Relaxed structures from a DFT study of an O vacancy near the interface of amorphous Al2O3 on amorphous SiO2

They can include metastable forms and reference structures, such as a clean host or a free molecule. Learned potentials proposed many of the starting structures, and made any amorphous part.

A periodic cell (Al52O147Si35, charge +1, net moment 1 μB), relaxed in r2SCAN:
234
Lattice="11 0 0 0 11 0 0 0 24.3453" pbc="T T T"
Al 5.405 1.059 0.084
Al 2.504 2.916 0.133
Al 2.416 8.461 0.062
O 2.884 6.369 0.196
Si 7.14 7.434 0.26
O 1.038 1.974 0.357
Si 8.908 5.17 0.423
O 4.217 8.759 0.361
O 4.084 2.171 0.489
Al 5.999 4.811 0.59
O 2.39 10.339 0.611
Al 0.871 0.239 0.758
Al 10.513 2.824 0.847
O 9.44 1.556 1.204
O 7.658 4.385 1.163
O 6.069 6.552 1.165
Al 9.831 7.8 1.295
O 8.079 8.319 1.291
O 9.588 6.049 1.648
Al 3.861 10.079 1.604
O 5.187 0.246 1.71
O 1.873 8.031 1.704
O 2.646 3.693 1.767
Al 2.386 6.348 1.917
O 5.445 4.102 2.085
Al 4.181 2.938 2.17
O 10.932 3.573 2.397
O 0.615 10.891 2.512
Al 8.519 1.281 2.596
O 10.516 8.569 2.644
O 7.505 10.853 2.811
Al 5.444 6.794 2.895
Al 7.407 9.112 2.858
Al 1.265 9.226 2.874
Al 7.144 4.127 3.004
Al 10.338 5.165 3.008
O 1.23 5.556 2.986
O 5.801 8.48 2.972
O 7.097 2.29 3.115
O 3.704 6.449 3.141
Al 1.535 3.684 3.186
O 3.087 9.915 3.176
Al 5.939 0.881 3.266
O 4.413 1.987 3.636
O 8.775 4.391 3.715
Al 0.317 0.885 3.941
O 1.653 2.002 3.906
O 6.384 5.637 3.913
O 9.598 1.366 4.001
O 8.389 8.404 4.113
O 10.178 6.288 4.341
O 2.771 4.064 4.438
Al 10.206 8.02 4.356
O 0.983 8.611 4.522
Al 3.011 5.768 4.697
Al 3.867 10.305 4.691
O 5.554 10.833 4.679
Al 3.153 2.341 4.99
Al 9.395 2.376 5.443
Al 9.134 5.205 5.357
O 10.877 3.29 5.466
O 0.241 10.921 5.491
O 2.993 0.545 5.628
O 3.568 8.824 5.633
Al 6.212 5.963 5.734
O 4.389 5.726 5.755
Al 7.883 8.221 5.814
O 8.001 6.401 6.012
O 1.961 6.61 6.029
Al 1.883 8.362 5.955
O 8.382 3.667 6.112
O 7.973 10.039 6.142
Al 6.501 0.034 6.218
O 6.1 7.739 6.191
O 9.852 8.35 6.21
Al 9.693 10.432 6.463
Al 1.592 0.166 6.616
O 6.533 1.684 6.555
O 3.516 2.978 6.707
O 10.328 5.494 6.733
O 9.464 1.237 6.779
Al 4.723 8.537 6.916
O 6.073 4.619 6.996
Al 7.058 3.178 7.137
Al 10.95 3.919 7.068
Al 4.315 4.581 7.195
O 5.594 10.016 7.276
O 1.686 9.511 7.373
Al 9.826 6.922 7.616
O 1.258 1.464 7.748
O 1.524 4.253 7.72
Al 1.8 5.969 7.692
O 3.509 5.971 8.209
O 10.129 10.479 8.209
Al 2.505 2.837 8.264
Al 10.479 1.315 8.351
O 10.102 3.116 8.431
O 0.494 6.935 8.482
O 8.793 8.114 8.547
O 3.995 8.774 8.565
O 8.674 5.68 8.699
O 7.251 3.258 8.956
O 4.195 3.729 9.006
Al 2.404 9.36 9.041
Al 5.723 9.621 9.006
Al 8.945 9.706 9.249
Al 8.863 4.032 9.309
O 7.331 10.396 9.348
Al 7.746 6.992 9.388
O 6.232 7.919 9.613
O 5.059 0.129 9.746
Al 5.765 3.625 9.904
Al 3.761 5.484 9.944
O 1.96 2.72 9.967
O 2.412 10.834 10.021
O 10.8 1.027 10.2
O 1.899 5.431 10.267
Al 0.742 6.815 10.253
O 5.599 5.297 10.398
O 1.896 8.194 10.372
Al 6.671 0.624 10.562
Al 1.533 1.234 10.785
O 9.386 4.112 10.933
O 9.527 9.843 10.866
O 8.277 1.203 11.001
O 7.799 6.726 11.119
O 4.043 6.924 11.067
Al 4.014 10.784 11.104
Si 9.637 0.386 11.247
O 5.872 2.409 11.218
Al 5.893 6.966 11.219
O 10.368 7.161 11.194
Al 1.618 3.938 11.339
Si 2.947 7.957 11.678
O 3.27 3.915 12.001
O 3.618 9.343 11.992
O 5.835 10.821 11.965
O 3.159 0.989 12.098
Si 9.082 7.02 12.136
O 0.917 2.358 12.176
Si 8.902 4.267 12.449
O 7.296 4.075 12.588
O 0.828 4.929 12.593
O 10.202 0.598 12.757
Si 6.285 2.868 12.784
O 6.03 7.72 12.792
O 2.132 7.237 12.85
O 9.195 5.713 13.073
O 8.621 8.207 13.127
Si 10.707 2.058 13.244
O 9.54 3.116 13.351
Si 6.158 0.096 13.528
O 6.856 1.565 13.568
Si 3.519 3.829 13.573
Si 1.53 5.921 13.623
Si 3.304 0.793 13.681
O 5.08 3.468 13.711
Si 7.135 8.293 13.813
O 4.695 0.291 14.237
O 6.946 9.887 14.182
O 2.793 5.059 14.328
O 2.889 2.357 14.356
O 2.064 0.128 14.47
O 0.504 6.526 14.7
O 0.228 2.031 14.783
O 7.084 7.497 15.215
Si 1.62 1.481 15.26
O 9.803 5.165 16.23
Si 10.846 6.413 16.164
O 10.125 7.77 16.722
O 1.832 1.368 16.8
Si 6.91 7.493 16.817
O 1.09 6.201 17.163
O 5.397 7.09 17.213
O 8.028 3.438 17.36
O 7.747 6.236 17.429
O 7.222 9.012 17.355
Si 8.736 4.939 17.469
O 8.238 0.691 17.651
O 1.748 3.764 17.683
O 3.354 8.423 17.974
Si 1.875 2.25 18.164
Si 1.816 5.278 18.244
O 3.351 5.754 18.307
Si 4.252 7.109 18.319
Si 10.332 8.306 18.262
Si 7.942 10.173 18.255
Si 7.947 2.154 18.368
O 0.811 8.892 18.377
O 9.364 9.53 18.624
O 3.295 1.976 18.873
O 6.449 1.952 18.991
Si 2.257 8.998 19.014
O 0.709 1.734 19.152
O 10.09 7.091 19.303
O 2.499 10.536 19.352
O 8.946 2.447 19.637
O 7.041 10.452 19.583
O 1.024 5.331 19.653
O 4.784 7.234 19.861
Si 3.242 0.8 19.999
Si 6.237 0.769 20.096
Si 10.688 5.985 20.323
O 2.384 8.077 20.347
O 4.712 0.358 20.36
O 9.535 4.871 20.605
Si 0.716 1.545 20.783
Si 9.458 3.297 20.94
Si 3.723 7.508 21.07
O 2.293 1.371 21.206
O 10.918 0.266 21.308
O 10.968 2.847 21.364
O 6.68 1.317 21.513
O 0.069 6.626 21.736
O 3.401 6.188 21.922
O 4.351 8.629 22.05
O 10.033 9.015 22.059
O 8.498 2.974 22.207
Si 10.109 10.566 22.533
O 8.695 0.325 22.73
Si 7.725 1.619 22.683
Si 0.076 7.925 22.688
O 1.589 8.433 22.924
O 2.475 4.088 23.256
Si 3.428 5.374 23.31
Si 5.088 9.181 23.344
O 5.176 10.753 23.35
O 6.501 8.398 23.521
O 4.953 4.904 23.616
O 8.047 6.272 23.893
O 6.869 1.881 24.035
O 10.831 10.545 23.96
O 10.535 7.535 24.146
O 9.978 4.165 24.201

A periodic cell (Al52O147Si35), relaxed in r2SCAN:
234
Lattice="11 0 0 0 11 0 0 0 24.3453" pbc="T T T"
Al 5.384 1.03 0.114
Al 2.509 2.932 0.129
Al 2.403 8.447 0.057
O 2.876 6.378 0.201
Si 7.117 7.431 0.24
O 1.053 1.971 0.363
Si 8.89 5.166 0.404
O 4.207 8.734 0.36
O 4.09 2.182 0.486
Al 5.983 4.835 0.57
O 2.408 10.33 0.609
Al 0.9 0.235 0.778
Al 10.516 2.816 0.845
O 7.638 4.368 1.129
O 9.441 1.545 1.185
O 6.061 6.558 1.177
Al 9.839 7.793 1.225
O 8.076 8.328 1.244
O 9.553 6.058 1.627
Al 3.858 10.036 1.622
O 5.157 0.225 1.73
O 1.862 8.023 1.698
O 2.644 3.702 1.764
Al 2.382 6.342 1.934
O 5.43 4.117 2.064
Al 4.175 2.945 2.174
O 10.916 3.547 2.402
O 0.622 10.869 2.519
Al 8.507 1.269 2.573
O 10.506 8.538 2.611
Al 7.403 9.095 2.84
O 7.495 10.838 2.798
O 1.185 5.544 2.93
Al 5.43 6.783 2.92
Al 1.253 9.198 2.888
Al 7.126 4.115 2.986
Al 10.317 5.158 2.976
O 5.787 8.475 2.955
O 7.081 2.278 3.092
Al 1.521 3.688 3.183
O 3.684 6.441 3.188
O 3.074 9.879 3.184
Al 5.926 0.87 3.273
O 4.415 1.999 3.638
O 8.754 4.395 3.67
Al 0.317 0.88 3.936
O 1.658 1.995 3.882
O 6.357 5.609 3.93
O 9.59 1.343 3.976
O 8.371 8.358 4.089
O 10.172 6.252 4.334
Al 10.189 7.982 4.334
O 2.749 4.069 4.439
O 0.977 8.534 4.517
Al 3.86 10.269 4.699
O 5.541 10.827 4.686
Al 3.031 5.75 4.782
Al 3.142 2.331 4.992
Al 9.123 5.162 5.337
Al 9.397 2.325 5.438
O 10.876 3.239 5.446
O 0.237 10.881 5.459
O 2.979 0.517 5.604
O 3.548 8.775 5.615
O 4.399 5.689 5.835
Al 6.213 5.912 5.767
Al 7.879 8.186 5.806
O 8.357 3.615 6.045
O 8.001 6.358 6.023
Al 1.861 8.303 5.976
O 1.984 6.562 6.128
O 7.956 10.006 6.119
Al 6.488 0.002 6.241
O 6.097 7.702 6.157
O 9.833 8.327 6.179
Al 9.684 10.381 6.444
Al 1.584 0.125 6.594
O 6.541 1.642 6.621
O 3.505 2.938 6.695
O 10.289 5.428 6.723
O 9.466 1.185 6.762
Al 4.714 8.483 6.891
Al 10.969 3.876 7.047
O 6.089 4.567 7.036
Al 7.106 3.141 7.163
Al 4.324 4.514 7.277
O 5.569 9.963 7.264
O 1.674 9.484 7.355
Al 9.794 6.851 7.62
O 1.252 1.413 7.725
O 1.53 4.191 7.714
Al 1.828 5.906 7.837
O 10.103 10.422 8.19
Al 2.5 2.762 8.28
Al 10.489 1.258 8.351
O 10.111 3.058 8.392
O 3.525 5.824 8.351
O 0.445 6.912 8.462
O 8.72 8.061 8.497
O 3.973 8.695 8.523
O 8.715 5.639 8.773
O 7.346 3.252 8.97
O 4.225 3.562 8.993
Al 2.408 9.339 9.021
Al 5.67 9.557 9.008
Al 8.89 9.656 9.207
O 7.28 10.346 9.316
Al 8.971 3.989 9.375
Al 7.723 6.94 9.419
O 6.2 7.865 9.641
O 5.007 0.061 9.732
Al 5.813 3.591 9.845
O 1.893 2.652 9.974
O 2.392 10.8 9.995
Al 3.69 5.261 10.147
O 10.794 0.967 10.191
O 1.736 5.385 10.2
Al 0.668 6.814 10.242
O 1.884 8.147 10.298
O 5.601 5.225 10.412
Al 6.622 0.593 10.52
O 9.468 9.794 10.821
Al 1.534 1.164 10.856
O 8.249 1.167 10.923
O 9.775 4.066 10.925
O 5.886 2.353 11.119
O 3.992 6.794 11.132
Al 3.986 10.771 11.141
Si 9.6 0.339 11.198
O 7.764 6.673 11.15
Al 5.845 6.906 11.242
O 10.304 7.177 11.183
Al 1.476 3.881 11.302
Si 2.918 7.911 11.612
O 3.287 4.063 11.707
O 3.685 9.243 11.877
O 5.758 10.877 11.955
O 3.008 0.863 12.142
O 0.891 2.267 12.245
Si 9.045 6.997 12.154
O 7.58 3.912 12.26
Si 9.166 4.205 12.425
Si 6.407 2.907 12.616
O 0.872 4.871 12.634
O 10.116 0.518 12.716
O 1.976 7.298 12.748
O 6.018 7.702 12.812
O 9.249 5.678 13.064
O 8.591 8.185 13.148
O 5.28 3.806 13.349
Si 3.671 3.939 13.303
Si 10.724 1.882 13.356
Si 6.054 0.191 13.515
O 6.815 1.636 13.532
O 9.708 3.109 13.455
Si 1.63 5.916 13.565
Si 3.181 1.005 13.78
Si 7.097 8.37 13.8
O 3.084 2.604 14.043
O 3.052 5.237 14.055
O 6.906 9.979 14.096
O 4.617 0.407 14.224
O 2.096 0.112 14.579
O 0.697 6.391 14.763
O 0.022 1.514 14.896
O 7.074 7.743 15.292
Si 0.962 0.469 15.716
Si 0.022 6.743 16.161
O 10.604 8.318 16.192
O 9.741 5.787 16.433
O 1.705 1.345 16.846
Si 6.875 8.017 16.867
Si 10.886 9.695 17.016
O 7.125 9.618 17.208
O 1.114 6.443 17.305
O 5.398 7.484 17.261
O 8.144 1.447 17.486
O 1.694 3.851 17.614
O 7.803 6.985 17.698
O 9.535 10.305 17.666
Si 8.854 5.769 17.793
O 3.176 8.453 17.912
Si 8.03 10.821 17.9
O 8.23 4.247 17.962
Si 1.846 2.324 18.101
Si 1.86 5.348 18.208
O 3.419 5.805 18.191
Si 4.195 7.241 18.276
O 0.73 9.274 18.339
Si 8.046 2.728 18.544
O 3.311 2.109 18.764
O 9.807 6.251 19.014
Si 2.186 9.139 18.983
O 0.776 1.852 19.244
O 6.585 2.47 19.232
O 2.665 10.619 19.325
O 7.414 10.948 19.413
O 1.149 5.311 19.678
O 9.116 2.557 19.779
O 4.651 7.349 19.844
Si 3.394 0.93 19.877
O 4.913 0.537 20.088
Si 6.422 1.073 20.066
Si 10.722 5.831 20.278
O 2.268 8.207 20.317
Si 0.882 1.52 20.842
O 9.756 4.792 21.04
Si 3.589 7.597 21.054
O 2.491 1.419 21.166
Si 9.602 3.223 21.191
O 0.142 0.184 21.351
O 0.056 6.881 21.421
O 6.688 1.326 21.609
O 0.078 2.688 21.614
O 3.319 6.258 21.913
O 4.259 8.685 22.049
O 9.98 9.061 22.082
O 8.534 2.941 22.37
Si 10.194 10.587 22.542
Si 0.04 7.946 22.614
O 8.787 0.353 22.697
Si 7.751 1.581 22.777
O 1.552 8.419 22.93
O 2.484 4.106 23.248
Si 3.412 5.412 23.289
Si 5.051 9.176 23.335
O 5.157 10.746 23.358
O 6.455 8.367 23.485
O 4.949 4.963 23.58
O 8.003 6.252 23.872
O 10.484 7.439 24.044
O 10.853 10.519 24
O 6.899 1.778 24.134
O 9.999 4.179 24.219

A periodic cell (Al52O147Si35, charge +1, net moment 1 μB), relaxed in r2SCAN:
234
Lattice="11 0 0 0 11 0 0 0 24.3453" pbc="T T T"
Al 5.367 1.005 0.131
Al 2.512 2.915 0.142
Al 2.4 8.431 0.055
O 2.878 6.348 0.195
Si 7.132 7.416 0.242
O 1.057 1.952 0.359
Si 8.902 5.15 0.404
O 4.208 8.706 0.35
O 4.088 2.167 0.504
Al 5.997 4.818 0.579
O 2.41 10.302 0.608
Al 0.906 0.218 0.779
Al 10.524 2.808 0.843
O 7.652 4.352 1.133
O 9.441 1.541 1.17
O 6.071 6.545 1.17
Al 9.851 7.774 1.224
O 8.091 8.311 1.244
O 9.569 6.04 1.625
Al 3.864 10 1.629
O 5.154 0.196 1.734
O 1.866 8 1.694
O 2.645 3.706 1.765
Al 2.388 6.318 1.931
O 5.44 4.112 2.073
Al 4.177 2.949 2.185
O 10.926 3.544 2.394
O 0.629 10.861 2.515
Al 8.513 1.265 2.564
O 10.514 8.532 2.601
Al 7.408 9.094 2.829
O 7.501 10.835 2.784
Al 5.44 6.778 2.912
O 5.79 8.473 2.933
Al 1.259 9.186 2.882
Al 7.135 4.108 2.994
Al 10.326 5.149 2.983
O 1.197 5.537 2.953
O 7.089 2.271 3.094
Al 1.525 3.681 3.193
O 3.695 6.434 3.175
O 3.074 9.863 3.187
Al 5.933 0.862 3.266
O 4.424 1.988 3.636
O 8.765 4.382 3.677
Al 0.325 0.874 3.929
O 1.666 1.99 3.885
O 6.373 5.613 3.927
O 9.602 1.347 3.964
O 8.374 8.369 4.085
O 10.166 6.26 4.325
Al 10.191 7.988 4.327
O 2.771 4.061 4.433
O 0.973 8.542 4.513
Al 3.866 10.271 4.694
O 5.55 10.82 4.679
Al 3.035 5.749 4.763
Al 3.158 2.328 4.991
Al 9.126 5.175 5.336
Al 9.403 2.347 5.413
O 10.882 3.268 5.425
O 0.246 10.888 5.457
O 2.993 0.522 5.606
O 3.553 8.782 5.617
O 4.404 5.698 5.82
Al 6.22 5.925 5.761
Al 7.881 8.201 5.8
O 8.008 6.374 6.025
Al 1.865 8.313 5.965
O 8.367 3.63 6.051
O 1.985 6.57 6.102
O 7.965 10.021 6.115
Al 6.495 0.014 6.229
O 6.101 7.713 6.154
O 9.838 8.336 6.176
Al 9.691 10.4 6.433
Al 1.593 0.136 6.588
O 6.541 1.654 6.612
O 9.478 1.207 6.742
O 3.518 2.948 6.695
O 10.299 5.448 6.718
Al 4.72 8.495 6.89
Al 10.975 3.894 7.031
O 6.094 4.583 7.035
Al 7.106 3.152 7.153
Al 4.329 4.535 7.262
O 1.678 9.494 7.349
O 5.58 9.976 7.256
Al 9.8 6.88 7.597
O 1.261 1.427 7.72
O 1.536 4.21 7.702
Al 1.829 5.927 7.801
O 10.11 10.448 8.182
Al 10.491 1.28 8.328
Al 2.507 2.784 8.26
O 3.525 5.86 8.329
O 10.121 3.077 8.383
O 0.457 6.937 8.444
O 8.733 8.084 8.494
O 3.985 8.721 8.528
O 8.717 5.661 8.759
O 7.35 3.264 8.963
O 4.226 3.605 8.995
Al 2.414 9.356 9.007
Al 5.684 9.583 8.995
Al 8.9 9.678 9.196
Al 8.973 4.012 9.349
O 7.294 10.376 9.308
Al 7.73 6.962 9.403
O 6.211 7.894 9.631
O 5.021 0.09 9.72
Al 5.82 3.624 9.833
O 1.906 2.684 9.959
O 2.404 10.819 9.989
Al 3.704 5.303 10.116
O 10.8 0.991 10.184
O 1.751 5.417 10.201
Al 0.678 6.843 10.216
O 1.89 8.176 10.297
O 5.612 5.261 10.402
Al 6.635 0.623 10.502
Al 1.541 1.19 10.813
O 9.475 9.816 10.817
O 8.259 1.195 10.928
O 9.761 4.097 10.909
O 5.891 2.386 11.115
O 7.78 6.713 11.14
O 4.001 6.83 11.123
Al 3.998 10.788 11.116
Si 9.605 0.36 11.185
Al 5.856 6.94 11.224
O 10.33 7.208 11.182
Al 1.501 3.917 11.279
Si 2.925 7.942 11.606
O 3.299 4.095 11.712
O 3.675 9.283 11.895
O 5.782 10.895 11.943
O 3.049 0.916 12.11
Si 9.061 7.037 12.138
O 0.908 2.294 12.223
O 7.564 3.968 12.264
Si 9.151 4.256 12.4
Si 6.411 2.938 12.608
O 0.88 4.883 12.628
O 10.124 0.548 12.712
O 1.99 7.327 12.754
O 6.026 7.738 12.796
O 9.259 5.719 13.055
O 8.607 8.217 13.147
Si 10.712 1.94 13.286
Si 3.676 3.979 13.303
O 9.698 3.153 13.43
O 5.279 3.814 13.368
Si 6.093 0.219 13.494
O 6.845 1.666 13.517
Si 1.631 5.941 13.543
Si 3.248 1.061 13.725
Si 7.106 8.397 13.782
O 3.079 2.636 14.05
O 3.041 5.263 14.071
O 6.925 10.004 14.102
O 4.654 0.45 14.211
O 2.147 0.165 14.55
O 0.665 6.424 14.732
O 0.03 1.614 14.863
O 7.073 7.752 15.273
Si 1.052 0.657 15.603
Si 10.994 6.637 16.145
O 10.509 8.228 16.275
O 9.718 5.692 16.427
Si 6.854 7.983 16.844
O 1.621 1.255 16.94
O 5.377 7.457 17.238
O 7.119 9.583 17.218
O 1.102 6.387 17.275
Si 10.716 9.434 17.285
O 8.116 1.403 17.524
O 1.678 3.804 17.603
O 7.796 6.951 17.666
Si 8.826 5.719 17.795
O 9.493 10.28 17.794
O 3.159 8.422 17.933
Si 7.945 10.801 17.949
O 8.195 4.209 17.988
Si 1.805 2.307 18.167
Si 1.849 5.308 18.203
O 3.403 5.771 18.179
Si 4.19 7.201 18.272
O 0.706 9.155 18.476
Si 8.007 2.695 18.585
O 3.275 2.069 18.79
O 9.799 6.237 18.989
Si 2.22 9.089 19.053
O 6.538 2.432 19.25
O 0.73 1.857 19.291
O 2.613 10.6 19.337
O 7.338 10.908 19.451
O 1.125 5.277 19.661
O 9.074 2.522 19.814
O 4.672 7.299 19.827
Si 3.353 0.901 19.921
O 4.866 0.506 20.136
Si 6.372 1.054 20.116
Si 10.702 5.811 20.273
O 2.312 8.157 20.361
Si 0.84 1.511 20.893
O 9.725 4.774 21.017
Si 3.647 7.541 21.074
O 2.451 1.4 21.196
Si 9.562 3.212 21.222
O 0.108 0.164 21.357
O 0.046 6.873 21.396
O 6.661 1.32 21.644
O 0.036 2.678 21.656
O 3.356 6.206 21.913
O 4.312 8.648 22.037
O 9.972 9.039 22.085
O 8.492 2.94 22.394
Si 0.04 7.925 22.613
Si 10.171 10.562 22.562
O 8.771 0.343 22.699
Si 7.734 1.568 22.813
O 1.554 8.395 22.92
O 2.493 4.071 23.241
Si 3.427 5.372 23.302
Si 5.067 9.159 23.344
O 5.144 10.731 23.357
O 6.478 8.366 23.494
O 4.962 4.923 23.589
O 8.014 6.236 23.87
O 10.491 7.413 24.038
O 10.848 10.498 24.007
O 6.888 1.752 24.169
O 10.007 4.166 24.206

A periodic cell (Al52O147Si35, charge +2), relaxed in r2SCAN:
234
Lattice="11 0 0 0 11 0 0 0 24.3453" pbc="T T T"
Al 2.441 8.447 0.018
Al 5.393 1.062 0.104
Al 2.523 2.942 0.119
O 2.936 6.368 0.146
Si 7.168 7.416 0.244
O 1.067 1.983 0.335
O 4.245 8.754 0.332
Si 8.948 5.168 0.406
O 4.077 2.172 0.498
Al 6.061 4.79 0.582
O 2.415 10.319 0.57
Al 0.912 0.245 0.738
Al 10.542 2.837 0.83
O 6.094 6.538 1.141
O 9.443 1.587 1.158
O 7.716 4.372 1.161
Al 9.864 7.804 1.228
O 8.11 8.307 1.261
O 9.642 6.06 1.608
O 1.873 8.005 1.646
Al 3.881 10.055 1.592
O 5.19 0.233 1.702
O 2.667 3.754 1.736
Al 2.418 6.325 1.878
O 5.485 4.097 2.071
Al 4.19 2.971 2.169
O 10.96 3.594 2.369
O 0.646 10.893 2.478
Al 8.538 1.29 2.561
O 10.536 8.574 2.584
Al 7.426 9.122 2.818
Al 1.282 9.214 2.832
O 7.524 10.862 2.762
Al 5.469 6.797 2.868
O 5.818 8.488 2.914
Al 7.174 4.126 3.001
Al 10.366 5.183 2.992
O 1.261 5.572 2.987
O 7.123 2.293 3.11
O 3.731 6.453 3.098
O 3.094 9.891 3.149
Al 5.957 0.887 3.246
Al 1.554 3.697 3.172
O 4.435 1.994 3.612
O 8.808 4.398 3.693
Al 0.345 0.887 3.909
O 1.679 2.01 3.865
O 6.414 5.648 3.889
O 9.631 1.379 3.954
O 8.404 8.425 4.079
O 10.185 6.311 4.31
Al 10.214 8.041 4.312
O 2.811 4.066 4.401
O 0.988 8.619 4.479
O 5.566 10.829 4.645
Al 3.02 5.78 4.654
Al 3.878 10.304 4.662
Al 3.178 2.343 4.964
Al 9.149 5.226 5.331
Al 9.416 2.4 5.39
O 10.902 3.312 5.423
O 0.26 10.929 5.455
O 3.007 0.551 5.593
O 3.572 8.828 5.606
O 4.402 5.742 5.712
Al 6.227 5.98 5.706
Al 7.896 8.242 5.783
Al 1.883 8.372 5.918
O 8.018 6.422 5.989
O 1.966 6.619 5.982
O 8.399 3.683 6.079
O 7.982 10.055 6.112
Al 6.508 0.045 6.187
O 6.111 7.755 6.157
O 9.867 8.372 6.172
Al 9.705 10.448 6.422
O 6.536 1.698 6.51
Al 1.606 0.176 6.585
O 9.482 1.257 6.726
O 3.532 2.988 6.676
O 10.345 5.51 6.702
Al 4.729 8.543 6.888
Al 10.966 3.933 7.03
O 6.084 4.634 6.96
Al 7.068 3.189 7.093
Al 4.324 4.599 7.151
O 5.592 10.03 7.241
O 1.693 9.522 7.342
Al 1.807 5.985 7.642
Al 9.833 6.941 7.576
O 1.269 1.476 7.713
O 1.539 4.267 7.686
Al 2.517 2.851 8.225
O 3.519 6.004 8.156
O 10.13 10.5 8.169
Al 10.484 1.332 8.303
O 10.114 3.133 8.393
O 0.508 6.953 8.443
O 8.796 8.134 8.505
O 4.003 8.79 8.541
O 8.683 5.7 8.664
O 7.259 3.269 8.914
O 4.203 3.765 8.97
Al 2.41 9.374 9.008
Al 5.72 9.646 8.971
Al 8.938 9.728 9.2
Al 8.869 4.048 9.262
Al 7.753 7.011 9.349
O 7.328 10.427 9.305
O 6.244 7.948 9.586
O 5.053 0.153 9.715
O 1.978 2.725 9.929
Al 5.777 3.657 9.858
Al 3.784 5.522 9.884
O 2.411 10.844 10
O 10.791 1.042 10.159
O 1.928 5.447 10.23
Al 0.761 6.825 10.207
O 1.91 8.206 10.344
O 5.622 5.331 10.351
Al 6.667 0.653 10.516
Al 1.521 1.244 10.739
O 9.514 9.857 10.823
O 9.369 4.13 10.894
O 8.269 1.225 10.973
O 4.062 6.941 11.043
O 7.819 6.759 11.085
Al 4.011 10.806 11.078
Si 9.627 0.401 11.203
O 5.871 2.451 11.184
Al 5.911 6.995 11.185
O 10.399 7.172 11.166
Al 1.64 3.943 11.284
Si 2.962 7.975 11.644
O 5.828 10.864 11.931
O 3.27 3.904 11.987
O 3.631 9.359 11.97
O 3.156 0.993 12.098
O 0.914 2.373 12.127
Si 9.106 7.039 12.095
Si 8.894 4.291 12.408
O 0.833 4.937 12.53
O 7.287 4.12 12.573
O 10.195 0.614 12.714
Si 6.277 2.908 12.747
O 2.155 7.251 12.827
O 6.062 7.753 12.765
O 9.203 5.733 13.041
O 8.663 8.228 13.099
Si 10.699 2.077 13.184
O 9.536 3.141 13.312
Si 6.166 0.144 13.485
O 6.855 1.613 13.539
Si 1.551 5.918 13.55
Si 3.515 3.825 13.553
Si 3.311 0.788 13.676
O 5.078 3.487 13.702
Si 7.173 8.359 13.751
O 6.998 9.95 14.116
O 4.712 0.301 14.227
O 2.781 5.058 14.304
O 2.888 2.358 14.36
O 2.077 0.127 14.488
O 0.49 6.498 14.626
O 0.219 2.046 14.726
Si 1.599 1.494 15.23
O 7.119 7.631 15.207
Si 10.98 6.519 16.123
O 9.865 5.368 16.485
O 10.29 7.922 16.623
O 1.693 1.395 16.791
Si 6.838 7.805 16.769
O 1.245 6.286 17.079
O 5.336 7.377 17.147
O 7.154 9.347 17.242
O 7.702 6.609 17.524
O 1.833 3.805 17.632
O 8.38 0.937 17.741
Si 8.787 5.458 17.669
O 8.312 3.936 17.993
O 3.166 8.426 18.005
Si 1.865 2.285 18.131
Si 1.921 5.321 18.162
Si 10.228 8.251 18.208
Si 7.966 10.382 18.229
O 3.452 5.789 18.281
Si 4.229 7.223 18.29
Si 8.095 2.362 18.586
O 9.259 9.456 18.585
O 3.291 1.906 18.771
O 0.635 8.625 18.818
O 9.826 6.645 18.876
O 6.55 2.158 19.063
O 0.727 1.898 19.21
Si 2.168 8.948 19.165
O 2.399 10.51 19.422
O 1.048 5.386 19.54
O 7.119 10.639 19.583
O 4.847 7.333 19.797
Si 3.245 0.785 19.949
O 9.064 2.348 19.878
Si 6.261 0.918 20.112
O 4.749 0.397 20.243
Si 10.685 5.925 20.209
O 2.46 8.039 20.452
O 9.581 4.812 20.577
Si 0.788 1.635 20.837
Si 9.54 3.287 21.123
Si 3.847 7.505 21.079
O 2.375 1.426 21.18
O 10.969 0.361 21.335
O 10.954 6.852 21.446
O 0.069 2.914 21.524
O 6.633 1.443 21.558
O 3.564 6.159 21.89
O 4.427 8.652 22.039
O 10.015 9.127 22.003
O 8.506 3.045 22.331
Si 10.115 10.655 22.531
Si 0.028 8.001 22.607
O 8.693 0.404 22.695
Si 7.7 1.677 22.74
O 1.555 8.409 22.904
O 2.523 4.092 23.212
Si 3.509 5.354 23.292
O 5.232 10.766 23.34
Si 5.146 9.194 23.351
O 6.548 8.394 23.505
O 5.015 4.85 23.608
O 8.048 6.235 23.867
O 10.441 7.511 24.011
O 10.83 10.571 23.954
O 6.855 1.907 24.091
O 10.041 4.189 24.171
